Relaxed structures: Fm-3m YH2(111) on P6/mmm YCu5(10-10)

7 cells of YH2(111) on 4 of YCu5(10-10), with [1-21] along [1-213]; the film is strained by +1.5% and −3.3% in the plane and +0.4% along its normal. The learned potential PET-MAD placed the film on the substrate, for up to three pairs of terminations. DFT then relaxed up to 6 Å on each side of the interface, with the rest of the substrate held and the rest of the film rigid, and the same atoms of each slab alone.

The interface (60 Cu, 56 H and 40 Y atoms), relaxed in r2SCAN+rVV10:
156
Lattice="4.0101 4.9949 0 -8.0203 9.9897 0 0 0 38.4" pbc="T T F"
Y -0.002 2.497 7.55
Cu -2.009 4.994 7.535
Cu 2.001 4.994 7.535
Y -4.012 7.491 7.55
Y -0.002 7.491 7.55
Cu -6.019 9.989 7.535
Cu -2.009 9.989 7.535
Y -4.012 12.486 7.55
Cu -0.004 4.995 8.922
Cu 4.006 4.995 8.922
Cu -4.014 9.99 8.922
Cu -0.004 9.99 8.922
Cu -2.007 3.736 9.622
Cu 2.003 3.736 9.622
Cu -2.008 6.25 9.622
Cu 2.002 6.25 9.622
Cu -6.017 8.731 9.622
Cu -2.007 8.731 9.622
Cu -6.018 11.245 9.622
Cu -2.008 11.245 9.622
Cu -0.002 2.498 10.348
Cu -4.012 7.493 10.348
Cu -0.002 7.493 10.348
Cu -4.012 12.488 10.348
Y 0.001 0.003 11.776
Cu 2.004 2.496 11.777
Y -4.01 4.998 11.776
Y 0.001 4.998 11.776
Cu -2.006 7.491 11.777
Cu 2.004 7.491 11.777
Y -4.01 9.992 11.776
Cu -2.006 12.486 11.777
Cu 0 2.497 13.192
Cu -4.01 7.492 13.192
Cu 0 7.492 13.192
Cu -4.01 12.487 13.192
Cu -2.005 3.746 13.913
Cu 2.005 3.746 13.913
Cu -2.005 6.244 13.913
Cu 2.005 6.244 13.913
Cu -6.015 8.741 13.913
Cu -2.005 8.741 13.913
Cu -6.015 11.238 13.913
Cu -2.005 11.238 13.913
Cu -4.021 5.017 14.618
Cu -0.004 4.993 14.623
Cu -8.011 9.98 14.637
Cu -4.014 9.99 14.641
Cu 1.999 4.933 16.033
Cu -2.032 4.987 16.032
Y 0.01 7.505 16.047
Y 0.018 2.482 16.058
Y -4.074 7.527 16.092
Cu -6.017 9.948 16.12
Cu -1.994 10.139 16.067
Y -3.951 12.474 16.084
Cu -0.047 4.913 17.607
Cu 3.957 4.931 17.625
Cu -3.962 5.112 17.712
Cu -4.01 10.044 17.675
Cu -1.975 8.777 17.946
Cu -1.858 6.355 18
Cu -1.979 3.672 18.082
Cu 1.841 6.205 18.059
Cu 1.871 3.689 18.17
Cu -6.079 11.253 18.174
Cu -5.95 8.768 18.482
Cu -2.003 11.259 18.467
Cu -0.192 2.21 18.819
Cu -3.763 7.486 18.834
Cu -0.014 7.721 18.826
Cu -4.109 12.621 18.805
H -5.797 9.289 20.22
H -2.32 10.774 20.228
H 0.441 8.55 20.319
H -5.031 12.912 20.35
H -0.529 1.655 20.429
H -3.091 7.225 20.433
H -0.019 5.107 20.723
Y -2.133 5.282 20.742
Y -1.641 8.821 20.92
Y -4.425 10.89 20.902
Y -3.824 14.642 20.86
Y 0.855 3.23 21.026
Y 1.359 6.721 20.98
Y -5.159 7.392 21.098
H -1.349 3.414 21.714
H 2.168 4.83 21.744
H -4.25 5.444 21.688
H -0.848 6.913 21.705
H -6.472 11.221 21.709
H -3.712 9.012 21.755
H -3.201 12.643 21.762
H -2.151 5.279 23.103
H 0.743 3.173 23.227
H 1.284 6.709 23.2
H -1.588 8.827 23.162
H -4.448 10.983 23.171
H -3.859 14.57 23.156
H -5.02 7.408 23.28
Y -4.241 5.459 23.947
Y -1.384 3.353 23.966
Y 2.096 4.797 24
Y -0.825 6.908 23.962
Y -3.67 9.069 23.974
Y -6.532 11.188 23.955
Y -3.123 12.624 23.966
H -0.593 1.433 24.73
H -0.03 4.981 24.708
H -2.914 7.109 24.712
H 0.533 8.532 24.713
H -5.77 9.256 24.728
H -2.326 10.693 24.729
H -5.202 12.83 24.725
H -1.376 3.33 26.201
H 2.061 4.757 26.201
H -4.241 5.47 26.201
H -0.803 6.897 26.201
H -3.668 9.038 26.201
H -6.532 11.179 26.201
H -3.095 12.606 26.201
Y -0.61 1.396 26.959
Y -0.037 4.964 26.959
Y -2.901 7.105 26.959
Y 0.536 8.532 26.959
Y -5.766 9.245 26.959
Y -2.328 10.672 26.959
Y -5.193 12.813 26.959
H 0.734 3.037 27.742
H -2.13 5.178 27.742
H 1.307 6.605 27.742
H -4.995 7.318 27.742
H -1.558 8.746 27.742
H -4.422 10.886 27.742
H -3.849 14.454 27.742
H -0.605 1.386 29.245
H -0.032 4.954 29.245
H -2.897 7.094 29.245
H 0.54 8.521 29.245
H -5.761 9.235 29.245
H -2.324 10.662 29.245
H -5.188 12.803 29.245
Y 0.74 3.02 29.937
Y -2.125 5.16 29.937
Y 1.312 6.588 29.937
Y -4.989 7.301 29.937
Y -1.552 8.728 29.937
Y -4.416 10.869 29.937
Y -3.843 14.437 29.937
H -1.352 3.244 30.88
H 2.085 4.671 30.88
H -4.216 5.385 30.88
H -0.779 6.812 30.88
H -3.644 8.953 30.88
H -6.508 11.093 30.88
H -3.071 12.52 30.88

The strained slab of Fm-3m YH2(111) alone (56 H and 28 Y atoms), relaxed in r2SCAN+rVV10:
84
Lattice="4.0101 4.9949 0 -8.0203 9.9897 0 0 0 24" pbc="T T F"
H -0.639 1.539 6.619
H -0.066 5.107 6.619
H -2.93 7.248 6.619
H 0.507 8.675 6.619
H -5.795 9.388 6.619
H -2.357 10.815 6.619
H -5.222 12.956 6.619
Y 0.701 3.183 7.579
Y -2.163 5.324 7.579
Y 1.274 6.751 7.579
Y -5.027 7.465 7.579
Y -1.59 8.892 7.579
Y -4.454 11.033 7.579
Y -3.882 14.6 7.579
H -1.394 3.385 8.22
H 2.043 4.812 8.22
H -4.258 5.525 8.22
H -0.821 6.953 8.22
H -3.686 9.093 8.22
H -6.55 11.234 8.22
H -3.113 12.661 8.22
H 0.703 3.158 9.737
H -2.161 5.298 9.737
H 1.276 6.726 9.737
H -5.025 7.439 9.737
H -1.588 8.866 9.737
H -4.452 11.007 9.737
H -3.88 14.575 9.737
Y -1.392 3.361 10.498
Y 2.045 4.787 10.498
Y -4.257 5.501 10.498
Y -0.819 6.928 10.498
Y -3.684 9.069 10.498
Y -6.548 11.21 10.498
Y -3.111 12.637 10.498
H -0.623 1.427 11.275
H -0.051 4.994 11.275
H -2.915 7.135 11.275
H 0.522 8.562 11.275
H -5.779 9.275 11.275
H -2.342 10.703 11.275
H -5.207 12.843 11.275
H -1.387 3.352 12.736
H 2.05 4.779 12.736
H -4.251 5.493 12.736
H -0.814 6.92 12.736
H -3.678 9.061 12.736
H -6.543 11.201 12.736
H -3.105 12.629 12.736
Y -0.62 1.419 13.495
Y -0.047 4.987 13.495
Y -2.912 7.127 13.495
Y 0.525 8.555 13.495
Y -5.776 9.268 13.495
Y -2.339 10.695 13.495
Y -5.203 12.836 13.495
H 0.724 3.06 14.277
H -2.141 5.201 14.277
H 1.297 6.628 14.277
H -5.005 7.341 14.277
H -1.568 8.768 14.277
H -4.432 10.909 14.277
H -3.859 14.477 14.277
H -0.616 1.409 15.781
H -0.043 4.977 15.781
H -2.907 7.117 15.781
H 0.53 8.544 15.781
H -5.771 9.258 15.781
H -2.334 10.685 15.781
H -5.199 12.826 15.781
Y 0.729 3.043 16.472
Y -2.135 5.183 16.472
Y 1.302 6.61 16.472
Y -5 7.324 16.472
Y -1.562 8.751 16.472
Y -4.427 10.892 16.472
Y -3.854 14.459 16.472
H -1.363 3.267 17.415
H 2.075 4.694 17.415
H -4.227 5.408 17.415
H -0.79 6.835 17.415
H -3.654 8.975 17.415
H -6.518 11.116 17.415
H -3.081 12.543 17.415

The interface (60 Cu, 56 H and 40 Y atoms), relaxed in r2SCAN+rVV10:
156
Lattice="4.0101 4.9949 0 -8.0203 9.9897 0 0 0 38.4" pbc="T T F"
Cu -0.005 4.995 7.219
Cu 4.005 4.995 7.219
Cu -4.015 9.989 7.219
Cu -0.005 9.989 7.219
Cu -2.009 3.792 7.909
Cu 2.001 3.793 7.909
Cu -2.009 6.199 7.909
Cu 2.001 6.199 7.909
Cu -6.02 8.787 7.909
Cu -2.009 8.787 7.909
Cu -6.019 11.194 7.909
Cu -2.009 11.194 7.909
Cu -0.004 2.498 8.395
Cu -4.014 7.493 8.395
Cu -0.004 7.493 8.395
Cu -4.014 12.488 8.395
Y -0.007 4.997 9.939
Y 4.003 4.997 9.939
Y -4.017 9.992 9.939
Y -0.007 9.992 9.939
Cu -2.007 2.499 9.97
Cu 2.003 2.499 9.97
Cu -6.017 7.494 9.97
Cu -2.007 7.494 9.97
Cu 0 2.498 11.408
Cu -4.01 7.493 11.408
Cu 0 7.493 11.408
Cu -4.01 12.488 11.408
Cu -2.005 3.746 12.101
Cu 2.005 3.746 12.101
Cu -2.005 6.244 12.101
Cu 2.005 6.244 12.101
Cu -6.015 8.741 12.101
Cu -2.005 8.741 12.101
Cu -6.015 11.238 12.101
Cu -2.005 11.238 12.101
Cu 0 0 12.822
Cu -4.01 4.995 12.822
Cu 0 4.995 12.822
Cu -4.01 9.99 12.822
Y -0.012 2.514 14.249
Y -4.016 7.485 14.227
Cu -6.005 9.971 14.241
Cu -2.01 9.966 14.228
Y -4.007 12.482 14.217
Cu -1.99 4.981 14.278
Cu 1.995 5.043 14.255
Y -0.001 7.475 14.26
Cu -8.008 9.994 15.602
Cu 0.009 9.973 15.626
Cu 0.011 5.003 15.706
Cu -4.016 9.973 15.665
Cu 2.033 3.778 16.367
Cu -5.999 8.714 16.401
Cu -2.013 8.703 16.371
Cu -2.018 11.194 16.358
Cu -6.016 11.264 16.353
Cu -2.018 3.756 16.517
Cu -2 6.217 16.466
Cu 2.046 6.239 16.525
Cu 0.004 2.57 17.123
Cu -3.997 7.429 17.079
Cu 0.021 7.45 17.149
Cu -3.995 12.468 17.068
Y -0.225 9.874 18.395
Y -7.817 10.039 18.358
Cu 2.047 2.557 18.472
Y 0.035 5.043 18.508
Y -4.119 9.93 18.498
Cu -1.984 12.367 18.515
Cu -2.049 7.534 18.619
Cu -1.972 2.481 18.794
H 1.239 3.987 20.403
H -1.177 5.879 20.389
H -3.787 11.437 20.414
H 2.046 7.404 20.516
H -4.203 8.454 20.511
H -7.318 10.228 20.514
H -0.631 9.698 20.573
Y -3.391 6.391 21.242
Y -0.031 7.652 21.216
Y -6.354 8.346 21.207
Y -5.83 11.899 21.209
Y 2.666 5.458 21.374
Y -2.783 9.836 21.434
Y -0.708 4.006 21.459
H -4.474 13.501 21.985
H 0.102 2.059 22.058
H -2.776 4.369 22.057
H 0.621 5.713 22.108
H -2.045 7.895 22.09
H -5.031 10.002 22.062
H -1.458 11.504 22.052
H -3.462 6.248 23.496
H -0.045 7.645 23.501
H -6.357 8.364 23.492
H -5.8 11.896 23.497
H -0.65 4.058 23.608
H 2.792 5.476 23.554
H -2.88 9.799 23.591
Y 0.146 2.12 24.307
Y -2.745 4.284 24.304
Y 0.705 5.715 24.329
Y -2.116 7.844 24.314
Y -5.02 9.985 24.299
Y -1.544 11.452 24.305
Y -4.451 13.518 24.272
H 1.482 3.76 25.071
H -1.389 5.903 25.074
H 2.053 7.339 25.074
H -4.218 8.067 25.07
H -0.809 9.501 25.07
H -7.114 10.169 25.053
H -3.655 11.609 25.062
H 0.15 2.121 26.542
H -2.715 4.261 26.542
H 0.723 5.688 26.542
H -2.142 7.829 26.542
H -5.006 9.97 26.542
H -1.569 11.397 26.542
H -4.433 13.537 26.542
Y 1.489 3.755 27.3
Y -1.375 5.896 27.3
Y 2.062 7.323 27.3
Y -4.239 8.036 27.3
Y -0.802 9.463 27.3
Y -7.104 10.177 27.3
Y -3.667 11.604 27.3
H -0.604 3.969 28.083
H 2.833 5.396 28.083
H -3.469 6.11 28.083
H -0.031 7.537 28.083
H -6.333 8.25 28.083
H -2.896 9.677 28.083
H -5.76 11.818 28.083
H 1.494 3.745 29.587
H -1.37 5.886 29.587
H 2.067 7.313 29.587
H -4.235 8.026 29.587
H -0.798 9.453 29.587
H -7.099 10.167 29.587
H -3.662 11.594 29.587
Y -0.598 3.951 30.278
Y 2.839 5.379 30.278
Y -3.463 6.092 30.278
Y -0.026 7.519 30.278
Y -6.327 8.233 30.278
Y -2.89 9.66 30.278
Y -5.754 11.801 30.278
H 0.174 2.035 31.221
H -2.69 4.176 31.221
H 0.747 5.603 31.221
H -2.117 7.744 31.221
H -4.982 9.884 31.221
H -1.544 11.311 31.221
H -4.409 13.452 31.221
